Crystal record: YZn3Ga4 (P4/mmm)

YZn3Ga4 was derived from YPd3Ga4 (P4/mmm; itself a constructed crystal) by replacing Pd by Zn.

The geometry is from r2SCAN (our DFT code, 500 eV cutoff) under symmetry constraints. Values from the hybrid HSE06 (our DFT code), PBEsol (our DFT code) and the machine-learned potential PET-OMat-S follow a separate relaxation.

Computing times, on virtual CPUs of a shared AMD EPYC server
Method | k-points | One run
r2SCAN (our DFT code) | 10×10×5 | 60 s on 1 CPU
r2SCAN (VASP) | 10×10×5 | not given
PBEsol (our DFT code) | 10×10×5 | 53 s on 1 CPU
r2SCAN+SOC (our DFT code) | 10×10×5 | 59 s on 2 CPUs
r2SCAN-L (VASP) | 10×10×5 | not given
HSE06 (our DFT code) | 8×8×4 | 44 s on 6 CPUs
PET-OMat-S | n/a | under 1 s on 1 CPU
One run is the wall time to compute the 8-atom cell from scratch, at fixed geometry with those k-points, plus any analysis of its bands, orbitals and charges, which differs between methods.

HSE06 tends to make a metal's bands too wide and its moments too large, so a GGA is often nearer to measurement. The density of states is a broadened average over interpolated bands, and can be 20% or more from the value at the Fermi level itself.

The crystal is tetragonal (P4/mmm). Its primitive cell in POSCAR format:
YZn3Ga4
1.0
4.3032 0 0
0 4.3032 0
0 0 7.7233
Ga Y Zn
4 1 3
Direct
0 0.5 0.3211
0 0.5 0.6789
0.5 0 0.3211
0.5 0 0.6789
0 0 0
0 0 0.5
0.5 0.5 0.1513
0.5 0.5 0.8487

Property | Method and value
Formation energy (eV/atom) | r2SCAN gives −0.277, HSE06 gives −0.255, PBEsol gives −0.262, PET-OMat-S gives −0.225
Volume per atom (Å³) | r2SCAN gives 17.88, HSE06 gives 18.36, PBEsol gives 17.59, PET-OMat-S gives 18.72
Bulk modulus (GPa) | PBEsol gives 80, PET-OMat-S gives 64
Density of states at E_F (states/eV per atom) | r2SCAN gives 0.17, HSE06 gives 0.16, PBEsol gives 0.18
Highest phonon at Γ (cm⁻¹) | PBEsol gives 270, PET-OMat-S gives 254

It has no band gap in r2SCAN. It has none in HSE06 either.

At 0 K, PBEsol finds a vibration that is very soft or unstable.